Relaxed structures: Pnma GaO2H(100) on Fm-3m KCl(100)

3 cells of GaO2H(100) on 2 of KCl(100), with [001] along [011]; the film is strained by −0.9% and −1.5% in the plane and +1.2% along its normal. The learned potential PET-MAD placed the film on the substrate, for up to three pairs of terminations. DFT then relaxed up to 6 Å on each side of the interface, with the rest of the substrate held and the rest of the film rigid, and the same atoms of each slab alone.

The interface (12 Cl, 24 Ga, 24 H, 12 K and 48 O atoms), relaxed in r2SCAN+rVV10:
120
Lattice="4.4126 0 0 0 8.8252 0 0 0 50.4" pbc="T T F"
Cl 4.41 0.002 6.746
Cl 4.41 4.414 6.746
K 2.205 2.208 6.772
K 2.205 6.621 6.772
K 0.007 0.005 9.864
Cl 2.209 2.209 9.864
K 0.007 4.418 9.864
Cl 2.209 6.622 9.864
Cl 0 0 12.988
K 2.206 2.206 12.988
Cl 0 4.413 12.988
K 2.206 6.619 12.988
K 0 0 16.109
Cl 2.206 2.206 16.109
K 0 4.413 16.109
Cl 2.206 6.619 16.109
K 2.205 2.21 19.242
Cl 4.41 4.424 19.235
Cl 4.411 8.815 19.194
K 2.203 6.616 19.296
K 4.404 0.018 22.262
K 4.407 4.38 22.349
Cl 2.215 2.188 22.36
Cl 2.181 6.638 22.558
O 0.06 2.468 24.862
O 0.017 5.371 24.888
O 0.011 8.356 24.885
H 3.501 2.456 24.968
H 3.471 5.397 25.113
H 3.469 8.34 25.136
Ga 0.899 6.864 25.803
Ga 0.888 0.995 25.86
Ga 0.884 3.92 25.887
O 2.086 8.342 26.243
O 2.076 2.457 26.282
O 2.083 5.394 26.258
O 4.247 0.985 27.431
O 4.243 3.926 27.448
O 4.257 6.868 27.403
Ga 3.107 2.453 27.899
Ga 3.113 5.404 27.89
Ga 3.115 8.334 27.883
H 1.066 0.982 28.428
H 1.063 3.929 28.444
H 1.072 6.871 28.397
O 2.016 6.87 28.749
O 2.014 0.978 28.761
O 2.012 3.93 28.768
O 3.793 2.454 29.854
O 3.793 5.395 29.854
O 3.793 8.337 29.854
H 0.316 2.477 30.225
H 0.316 5.418 30.225
H 0.316 8.36 30.225
Ga 2.682 0.98 30.714
Ga 2.682 3.922 30.714
Ga 2.682 6.863 30.714
O 1.557 2.447 31.225
O 1.557 5.389 31.225
O 1.557 8.331 31.225
O 3.768 0.968 32.324
O 3.768 3.91 32.324
O 3.768 6.852 32.324
Ga 0.476 2.443 32.836
Ga 0.476 5.385 32.836
Ga 0.476 8.326 32.836
H 2.521 0.996 33.321
H 2.521 3.938 33.321
H 2.521 6.879 33.321
O 1.587 0.973 33.695
O 1.587 3.915 33.695
O 1.587 6.857 33.695
O 4.231 2.444 34.795
O 4.231 5.385 34.795
O 4.231 8.327 34.795
H 3.299 2.421 35.171
H 3.299 5.363 35.171
H 3.299 8.305 35.171
Ga 0.928 0.974 35.652
Ga 0.928 3.916 35.652
Ga 0.928 6.858 35.652
O 2.051 2.449 36.158
O 2.051 5.39 36.158
O 2.051 8.332 36.158
O 4.252 0.982 37.258
O 4.252 3.924 37.258
O 4.252 6.866 37.258
Ga 3.129 2.449 37.774
Ga 3.129 5.391 37.774
Ga 3.129 8.332 37.774
H 1.083 0.953 38.268
H 1.083 3.895 38.268
H 1.083 6.837 38.268
O 2.018 0.979 38.638
O 2.018 3.921 38.638
O 2.018 6.862 38.638
O 3.796 2.445 39.733
O 3.796 5.386 39.733
O 3.796 8.328 39.733
H 0.329 2.446 40.078
H 0.329 5.387 40.078
H 0.329 8.329 40.078
Ga 2.698 0.974 40.601
Ga 2.698 3.915 40.601
Ga 2.698 6.857 40.601
O 1.556 2.445 41.056
O 1.556 5.387 41.056
O 1.556 8.329 41.056
O 3.713 0.974 42.24
O 3.713 3.915 42.24
O 3.713 6.857 42.24
Ga 0.505 2.445 42.632
Ga 0.505 5.386 42.632
Ga 0.505 8.328 42.632
H 2.29 0.974 43.449
H 2.29 3.916 43.449
H 2.29 6.857 43.449
O 1.327 0.973 43.632
O 1.327 3.915 43.632
O 1.327 6.856 43.632

The strained slab of Pnma GaO2H(100) alone (24 Ga, 24 H and 48 O atoms), relaxed in r2SCAN+rVV10:
96
Lattice="4.4126 0 0 0 8.8252 0 0 0 32" pbc="T T F"
O 0.058 2.453 6.616
O 0.057 5.395 6.617
O 0.057 8.336 6.617
H 3.507 2.454 6.789
H 3.507 5.395 6.79
H 3.507 8.337 6.793
Ga 0.879 0.982 7.611
Ga 0.879 3.924 7.611
Ga 0.879 6.866 7.611
O 2.083 2.453 8.014
O 2.083 5.394 8.014
O 2.083 8.336 8.014
O 4.245 0.983 9.187
O 4.244 3.924 9.187
O 4.244 6.865 9.187
Ga 3.103 2.453 9.644
Ga 3.103 5.395 9.645
Ga 3.104 8.337 9.644
H 1.061 0.982 10.18
H 1.06 3.925 10.179
H 1.06 6.868 10.179
O 2.008 0.981 10.516
O 2.007 3.923 10.516
O 2.007 6.866 10.516
O 3.784 2.451 11.61
O 3.784 5.392 11.61
O 3.784 8.334 11.61
H 0.306 2.474 11.98
H 0.306 5.415 11.98
H 0.306 8.357 11.98
Ga 2.673 0.977 12.469
Ga 2.673 3.919 12.469
Ga 2.673 6.86 12.469
O 1.548 2.444 12.98
O 1.548 5.386 12.98
O 1.548 8.328 12.98
O 3.759 0.965 14.079
O 3.759 3.907 14.079
O 3.759 6.848 14.079
Ga 0.467 2.44 14.592
Ga 0.467 5.382 14.592
Ga 0.467 8.323 14.592
H 2.512 0.993 15.077
H 2.512 3.935 15.077
H 2.512 6.876 15.077
O 1.578 0.97 15.45
O 1.578 3.912 15.45
O 1.578 6.853 15.45
O 4.222 2.44 16.551
O 4.222 5.382 16.551
O 4.222 8.324 16.551
H 3.29 2.418 16.927
H 3.29 5.36 16.927
H 3.29 8.301 16.927
Ga 0.919 0.971 17.408
Ga 0.919 3.913 17.408
Ga 0.919 6.855 17.408
O 2.041 2.445 17.913
O 2.041 5.387 17.913
O 2.041 8.329 17.913
O 4.242 0.979 19.014
O 4.242 3.921 19.014
O 4.242 6.863 19.014
Ga 3.12 2.446 19.53
Ga 3.12 5.388 19.53
Ga 3.12 8.329 19.53
H 1.074 0.95 20.023
H 1.074 3.892 20.023
H 1.074 6.833 20.023
O 2.009 0.976 20.394
O 2.009 3.918 20.394
O 2.009 6.859 20.394
O 3.787 2.442 21.489
O 3.787 5.383 21.489
O 3.787 8.325 21.489
H 0.32 2.442 21.834
H 0.32 5.384 21.834
H 0.32 8.326 21.834
Ga 2.689 0.971 22.356
Ga 2.689 3.912 22.356
Ga 2.689 6.854 22.356
O 1.547 2.442 22.811
O 1.547 5.384 22.811
O 1.547 8.325 22.811
O 3.704 0.97 23.995
O 3.704 3.912 23.995
O 3.704 6.854 23.995
Ga 0.496 2.442 24.388
Ga 0.496 5.383 24.388
Ga 0.496 8.325 24.388
H 2.28 0.971 25.204
H 2.28 3.913 25.204
H 2.28 6.854 25.204
O 1.318 0.97 25.387
O 1.318 3.912 25.387
O 1.318 6.853 25.387
